Relaxed structures from a DFT study of interstitial B at the I2 stacking fault on (0001) in Hf (P63/mmc)

They can include metastable forms and reference structures, such as a clean host or a free molecule. Learned potentials proposed many of the starting structures, and made any amorphous part.

A guest at one site (BHf120), relaxed in r2SCAN:
121
Lattice="9.5955 -5.54 0 0 11.08 0 -1.5993 -0.9233 25.3368" pbc="T T T"
Hf 6.398 -3.693 2.466
Hf 1.6 -0.924 2.469
Hf 4.799 -0.923 2.468
Hf 7.997 -0.923 2.472
Hf 0 1.848 2.469
Hf 3.198 1.846 2.461
Hf 6.4 1.847 2.468
Hf 1.6 4.617 2.468
Hf 4.799 4.619 2.468
Hf 7.996 4.617 2.471
Hf 0.001 7.388 2.466
Hf 3.199 7.387 2.472
Hf 4.802 -2.774 4.981
Hf 7.99 -2.772 4.982
Hf 0.001 0.001 4.982
Hf 3.198 -0.013 4.982
Hf 6.394 0.001 4.983
Hf 1.588 2.776 4.982
Hf 4.807 2.776 4.982
Hf 8.001 2.768 4.981
Hf -0.002 5.546 4.981
Hf 3.198 5.537 4.983
Hf 6.397 5.545 4.981
Hf 1.594 8.306 4.982
Hf 6.398 -3.693 7.524
Hf 1.585 -0.927 7.514
Hf 4.813 -0.927 7.514
Hf 8.016 -0.934 7.516
Hf -0.011 1.836 7.514
Hf 3.198 1.847 7.45
Hf 6.41 1.837 7.514
Hf 1.604 4.632 7.514
Hf 4.796 4.633 7.514
Hf 7.979 4.607 7.516
Hf 0.001 7.387 7.524
Hf 3.199 7.409 7.516
Hf 3.196 -0.065 10.015
Hf -0.061 -0.035 10.041
Hf 6.456 -0.034 10.041
Hf 1.541 2.801 10.015
Hf 4.854 2.802 10.014
Hf 3.198 5.608 10.041
Hf 4.787 -2.762 10.071
Hf 8.007 -2.766 10.071
Hf 7.983 2.773 10.071
Hf 0.001 5.527 10.071
Hf 6.393 5.527 10.071
Hf 1.608 8.317 10.071
B 3.198 1.847 11.356
Hf 8.01 -4.62 12.641
Hf 6.395 -1.834 12.641
Hf 7.985 0.919 12.64
Hf 1.609 6.456 12.641
Hf 4.788 6.456 12.64
Hf 0.004 9.247 12.641
Hf 3.199 -1.915 12.671
Hf 1.543 0.891 12.697
Hf 4.855 0.892 12.696
Hf -0.059 3.728 12.671
Hf 6.458 3.728 12.67
Hf 3.2 3.759 12.696
Hf 6.396 -3.694 15.188
Hf 1.601 -0.94 15.198
Hf 4.793 -0.938 15.197
Hf 7.977 -0.913 15.196
Hf -0.013 1.856 15.198
Hf 6.407 1.857 15.197
Hf 1.584 4.62 15.197
Hf 4.812 4.621 15.197
Hf 8.013 4.627 15.196
Hf -0.001 7.386 15.188
Hf 3.197 7.364 15.196
Hf 3.198 1.847 15.261
Hf 7.991 -4.615 17.731
Hf 6.398 -1.852 17.73
Hf 3.199 -1.844 17.729
Hf 1.589 0.918 17.73
Hf 4.809 0.917 17.729
Hf 8.002 0.925 17.73
Hf 0.002 3.692 17.729
Hf 3.199 3.706 17.729
Hf 6.395 3.692 17.729
Hf 1.595 6.467 17.73
Hf 4.803 6.468 17.73
Hf -0.001 9.228 17.731
Hf 6.396 -3.694 20.246
Hf 1.597 -0.926 20.243
Hf 4.797 -0.924 20.243
Hf 7.995 -0.924 20.24
Hf -0.003 1.846 20.243
Hf 6.397 1.846 20.243
Hf 1.598 4.616 20.243
Hf 4.797 4.617 20.243
Hf 7.996 4.616 20.241
Hf -0.002 7.386 20.246
Hf 3.197 7.386 20.24
Hf 3.199 1.847 20.25
Hf 7.996 -4.618 22.768
Hf 3.199 -1.847 22.766
Hf 6.399 -1.846 22.767
Hf 1.6 0.924 22.765
Hf 4.798 0.924 22.767
Hf 7.997 0.922 22.767
Hf 0 3.694 22.766
Hf 3.199 3.693 22.767
Hf 6.398 3.694 22.766
Hf 1.601 6.464 22.767
Hf 4.797 6.465 22.767
Hf -0.001 9.234 22.768
Hf 6.396 -3.692 25.281
Hf 1.599 -0.923 25.281
Hf 4.797 -0.924 25.282
Hf 7.994 -0.925 25.282
Hf 0 1.846 25.281
Hf 3.197 1.846 25.284
Hf 6.397 1.848 25.281
Hf 1.598 4.617 25.282
Hf 4.798 4.616 25.281
Hf 7.995 4.616 25.283
Hf 0 7.385 25.281
Hf 3.196 7.386 25.282

A guest at one site (BHf120), relaxed in r2SCAN:
121
Lattice="9.5955 -5.54 0 0 11.08 0 -1.5993 -0.9233 25.3368" pbc="T T T"
Hf 6.398 -3.694 2.464
Hf 1.6 -0.924 2.467
Hf 4.802 -0.924 2.461
Hf 7.998 -0.922 2.463
Hf 0 1.848 2.467
Hf 3.2 1.848 2.465
Hf 6.398 1.846 2.464
Hf 1.6 4.621 2.461
Hf 4.798 4.618 2.464
Hf 7.994 4.615 2.46
Hf 0 7.388 2.464
Hf 3.2 7.387 2.463
Hf 4.795 -2.778 4.979
Hf 7.976 -2.759 4.985
Hf -0.009 -0.005 4.985
Hf 3.205 -0.004 4.985
Hf 6.402 0.005 4.979
Hf 1.599 2.777 4.985
Hf 4.816 2.781 4.984
Hf 7.997 2.762 4.979
Hf -0.009 5.541 4.979
Hf 3.206 5.542 4.979
Hf 6.391 5.545 4.979
Hf 1.599 8.287 4.985
Hf 6.4 -3.7 7.522
Hf 1.6 -0.95 7.486
Hf 4.835 -0.944 7.498
Hf 8.003 -0.921 7.523
Hf 6.396 1.841 7.523
Hf -0.023 1.86 7.486
Hf 3.222 1.86 7.484
Hf 4.792 4.619 7.523
Hf 7.961 4.596 7.497
Hf 1.6 4.659 7.498
Hf -0.004 7.392 7.522
Hf 3.204 7.392 7.523
B 1.601 0.924 8.875
Hf 4.806 -2.763 10.081
Hf 7.94 -2.738 10.117
Hf -0.08 -0.046 10.137
Hf 3.278 -0.047 10.14
Hf 6.395 -0.011 10.081
Hf 4.853 2.802 10.117
Hf 7.987 2.777 10.081
Hf 1.598 2.863 10.14
Hf 0.01 5.544 10.081
Hf 3.188 5.544 10.081
Hf 6.398 5.529 10.081
Hf 1.599 8.245 10.117
Hf 7.996 0.924 12.65
Hf 4.799 6.463 12.65
Hf 7.997 -4.604 12.658
Hf 3.188 -1.853 12.658
Hf 6.38 -1.837 12.658
Hf 1.6 0.924 12.749
Hf 4.798 0.937 12.658
Hf -0.011 3.687 12.658
Hf 3.21 3.687 12.658
Hf 6.414 3.703 12.658
Hf 1.599 6.444 12.658
Hf 0.011 9.228 12.658
Hf 6.389 -3.694 15.201
Hf 1.598 -0.94 15.21
Hf 4.787 -0.918 15.201
Hf 7.992 -0.918 15.201
Hf 6.403 1.847 15.201
Hf -0.015 1.854 15.21
Hf 3.211 1.854 15.21
Hf 1.598 4.605 15.201
Hf 4.801 4.622 15.201
Hf 8.005 4.622 15.2
Hf -0.004 7.38 15.201
Hf 3.201 7.38 15.201
Hf 7.994 -4.617 17.732
Hf 3.202 -1.848 17.732
Hf 6.397 -1.846 17.725
Hf 1.6 0.924 17.746
Hf 4.802 0.923 17.732
Hf 7.997 0.924 17.732
Hf 0 3.697 17.732
Hf 3.2 3.697 17.732
Hf 6.4 3.695 17.725
Hf 1.6 6.463 17.725
Hf 4.798 6.464 17.732
Hf -0.002 9.232 17.732
Hf 6.396 -3.692 20.245
Hf 1.598 -0.923 20.246
Hf 4.798 -0.925 20.243
Hf 7.993 -0.924 20.245
Hf 0 1.846 20.246
Hf 3.196 1.846 20.245
Hf 6.397 1.849 20.245
Hf 1.598 4.618 20.243
Hf 4.8 4.616 20.245
Hf 7.995 4.616 20.245
Hf 0.001 7.385 20.245
Hf 3.196 7.385 20.245
Hf 7.997 -4.616 22.766
Hf 3.199 -1.846 22.765
Hf 6.398 -1.847 22.767
Hf 1.599 0.923 22.771
Hf 4.799 0.924 22.766
Hf 7.997 0.924 22.766
Hf 0.001 3.693 22.765
Hf 3.199 3.694 22.766
Hf 6.399 3.695 22.766
Hf 1.6 6.464 22.767
Hf 4.799 6.464 22.766
Hf 0 9.234 22.766
Hf 6.396 -3.694 25.283
Hf 1.598 -0.925 25.286
Hf 4.797 -0.923 25.279
Hf 7.997 -0.923 25.279
Hf -0.002 1.847 25.286
Hf 3.199 1.847 25.283
Hf 6.396 1.846 25.279
Hf 1.599 4.616 25.279
Hf 4.797 4.617 25.279
Hf 7.997 4.617 25.286
Hf -0.001 7.387 25.283
Hf 3.199 7.387 25.279

A guest at one site (BHf120), relaxed in r2SCAN:
121
Lattice="9.5955 -5.54 0 0 11.08 0 -1.5993 -0.9233 25.3368" pbc="T T T"
Hf 6.385 -3.685 2.458
Hf 1.589 -0.915 2.484
Hf 4.803 -0.94 2.457
Hf 8.011 -0.909 2.457
Hf 0.001 1.835 2.484
Hf 3.212 1.855 2.458
Hf 6.38 1.853 2.456
Hf 1.587 4.631 2.457
Hf 4.794 4.6 2.456
Hf 8.008 4.624 2.484
Hf 0.001 7.374 2.458
Hf 3.217 7.393 2.457
Hf 4.796 -2.769 5.007
Hf 7.973 -2.728 4.952
Hf 3.244 -0.001 4.953
Hf 6.396 0 4.956
Hf 7.969 2.73 4.953
Hf 1.62 2.812 4.953
Hf 4.797 2.771 5.006
Hf -0.001 5.539 5.007
Hf 3.197 5.54 4.956
Hf 6.348 5.538 4.953
Hf 1.623 8.27 4.952
Hf -0.002 0 5.148
Hf 6.458 -3.728 7.533
Hf 1.869 -1.077 7.524
Hf 4.88 -0.926 7.541
Hf 7.96 -0.85 7.541
B -0.001 0.001 7.53
Hf 3.139 1.813 7.532
Hf 6.354 1.779 7.542
Hf 0.001 2.159 7.524
Hf 7.727 4.462 7.524
Hf 4.717 4.614 7.542
Hf 1.637 4.691 7.541
Hf 3.243 7.319 7.541
Hf 0 7.458 7.533
Hf 0 0.001 9.916
Hf 4.817 -2.782 10.079
Hf 8.006 -2.715 10.12
Hf 3.238 -0.037 10.12
Hf 6.396 0 10.137
Hf 1.586 2.825 10.12
Hf 4.776 2.758 10.078
Hf 7.942 2.753 10.12
Hf 3.197 5.54 10.137
Hf 6.354 5.502 10.12
Hf -0.001 5.564 10.079
Hf 1.651 8.292 10.12
Hf 8.002 -4.619 12.613
Hf 1.595 0.922 12.613
Hf 0 9.241 12.613
Hf 3.212 -1.853 12.671
Hf 6.396 -1.845 12.674
Hf 4.8 0.926 12.674
Hf 7.997 0.923 12.674
Hf 0 3.709 12.671
Hf 3.201 3.695 12.674
Hf 6.384 3.687 12.673
Hf 1.599 6.463 12.674
Hf 4.797 6.465 12.674
Hf 6.406 -3.699 15.19
Hf 1.593 -0.92 15.18
Hf 4.8 -0.923 15.207
Hf 7.994 -0.92 15.207
Hf -0.001 1.841 15.18
Hf 3.188 1.842 15.189
Hf 6.394 1.844 15.207
Hf 1.6 4.62 15.207
Hf 4.793 4.617 15.207
Hf 8 4.62 15.18
Hf -0.001 7.399 15.19
Hf 3.199 7.384 15.207
Hf 7.999 -4.617 17.72
Hf 3.195 -1.844 17.728
Hf 6.397 -1.847 17.729
Hf 1.599 0.924 17.719
Hf 4.797 0.927 17.729
Hf 7.999 0.924 17.729
Hf 0 3.69 17.728
Hf 3.201 3.692 17.729
Hf 6.403 3.698 17.728
Hf 1.598 6.465 17.729
Hf 4.799 6.467 17.729
Hf 0 9.238 17.72
Hf 6.399 -3.695 20.239
Hf 1.597 -0.923 20.238
Hf 4.796 -0.923 20.24
Hf 7.995 -0.923 20.242
Hf -0.002 1.846 20.238
Hf 3.195 1.845 20.24
Hf 6.396 1.848 20.241
Hf 1.598 4.617 20.24
Hf 4.798 4.616 20.241
Hf 7.995 4.617 20.244
Hf -0.001 7.391 20.239
Hf 3.197 7.387 20.242
Hf 7.997 -4.616 22.765
Hf 3.196 -1.84 22.762
Hf 6.394 -1.849 22.762
Hf 1.597 0.923 22.762
Hf 4.804 0.924 22.762
Hf 7.997 0.928 22.762
Hf 0.004 3.69 22.762
Hf 3.201 3.7 22.762
Hf 6.399 3.696 22.767
Hf 1.595 6.464 22.762
Hf 4.802 6.463 22.762
Hf 0 9.235 22.765
Hf 6.401 -3.696 25.282
Hf 1.594 -0.925 25.282
Hf 4.797 -0.923 25.276
Hf 7.995 -0.921 25.267
Hf -0.005 1.845 25.282
Hf 3.196 1.846 25.267
Hf 6.397 1.852 25.282
Hf 1.598 4.617 25.276
Hf 4.802 4.615 25.282
Hf 7.996 4.617 25.312
Hf -0.001 7.392 25.282
Hf 3.199 7.386 25.267

A guest at one site (BHf120), relaxed in r2SCAN:
121
Lattice="9.5955 -5.54 0 0 11.08 0 -1.5993 -0.9233 25.3368" pbc="T T T"
Hf 3.218 -0.012 0.027
Hf 1.598 2.794 0.027
Hf 9.575 5.529 0.027
Hf 6.395 -3.702 2.494
Hf 1.599 -0.935 2.506
Hf 4.825 -0.938 2.497
Hf 8.003 -0.916 2.494
Hf 6.4 1.839 2.493
Hf -0.011 1.854 2.506
Hf 3.21 1.854 2.506
Hf 1.6 4.648 2.497
Hf 4.792 4.624 2.493
Hf 7.97 4.602 2.498
Hf -0.009 7.39 2.494
Hf 3.207 7.39 2.494
Hf 4.797 -2.771 5.012
Hf 7.989 -2.767 5.018
Hf -0.004 -0.002 5.016
Hf 3.201 -0.002 5.016
Hf 6.397 0.001 5.012
Hf 1.598 2.774 5.016
Hf 4.803 2.774 5.018
Hf 7.995 2.769 5.013
Hf -0.002 5.541 5.012
Hf 3.199 5.54 5.012
Hf 6.395 5.541 5.013
Hf 1.598 8.303 5.018
Hf 6.397 -3.693 7.539
Hf 1.6 -0.922 7.535
Hf 4.8 -0.923 7.537
Hf 7.997 -0.922 7.539
Hf 0.001 1.848 7.535
Hf 3.198 1.847 7.534
Hf 6.398 1.847 7.539
Hf 1.6 4.619 7.537
Hf 4.798 4.618 7.539
Hf 7.996 4.617 7.537
Hf 0 7.388 7.539
Hf 3.2 7.387 7.539
Hf 4.797 -2.769 10.076
Hf 7.995 -2.77 10.077
Hf 0.001 0.001 10.078
Hf 3.197 0.002 10.077
Hf 6.396 0 10.076
Hf 1.599 2.769 10.077
Hf 4.798 2.771 10.077
Hf 7.996 2.77 10.076
Hf 0 5.54 10.076
Hf 3.198 5.54 10.076
Hf 6.397 5.541 10.076
Hf 1.599 8.31 10.077
Hf 7.998 -4.617 12.634
Hf 3.199 -1.846 12.634
Hf 6.398 -1.846 12.635
Hf 1.598 0.923 12.633
Hf 4.798 0.924 12.635
Hf 7.997 0.924 12.635
Hf 0 3.695 12.634
Hf 3.198 3.694 12.635
Hf 6.397 3.694 12.634
Hf 1.599 6.464 12.635
Hf 4.798 6.464 12.635
Hf 0 9.236 12.634
Hf 6.395 -3.693 15.174
Hf 1.598 -0.923 15.176
Hf 4.797 -0.923 15.172
Hf 7.995 -0.923 15.172
Hf -0.001 1.847 15.176
Hf 3.199 1.848 15.174
Hf 6.396 1.847 15.172
Hf 1.599 4.617 15.172
Hf 4.797 4.617 15.172
Hf 7.996 4.617 15.176
Hf -0.001 7.385 15.174
Hf 3.198 7.386 15.172
Hf 7.993 -4.613 17.695
Hf 3.205 -1.849 17.693
Hf 6.398 -1.845 17.698
Hf 1.603 0.926 17.694
Hf 4.8 0.924 17.698
Hf 7.996 0.924 17.699
Hf 0.001 3.701 17.693
Hf 3.199 3.696 17.698
Hf 6.392 3.691 17.693
Hf 1.601 6.464 17.698
Hf 4.798 6.464 17.699
Hf 0.001 9.23 17.695
Hf 6.37 -3.678 20.214
Hf 1.61 -0.929 20.204
Hf 4.799 -0.914 20.217
Hf 7.987 -0.926 20.217
Hf 6.402 1.841 20.217
Hf 0 1.86 20.204
Hf 3.224 1.862 20.213
Hf 1.608 4.614 20.217
Hf 4.795 4.625 20.217
Hf 7.984 4.61 20.205
Hf -0.001 7.356 20.214
Hf 3.192 7.381 20.217
Hf 7.977 -4.603 22.684
Hf 3.218 -1.857 22.727
Hf 1.62 0.936 22.684
Hf 0 3.716 22.727
Hf 6.379 3.684 22.727
Hf 0.001 9.211 22.684
Hf 6.393 -1.842 22.756
Hf 4.803 0.927 22.756
Hf 7.997 0.919 22.756
Hf 3.204 3.697 22.756
Hf 1.6 6.459 22.756
Hf 4.794 6.467 22.756
B 0 0.001 24.024
Hf 6.377 -3.682 25.321
Hf 4.802 -0.925 25.292
Hf 7.995 -0.918 25.292
Hf 6.391 1.844 25.292
Hf 3.216 1.858 25.32
Hf 1.599 4.622 25.292
Hf 4.792 4.614 25.292
Hf -0.001 7.365 25.321
Hf 3.202 7.384 25.292
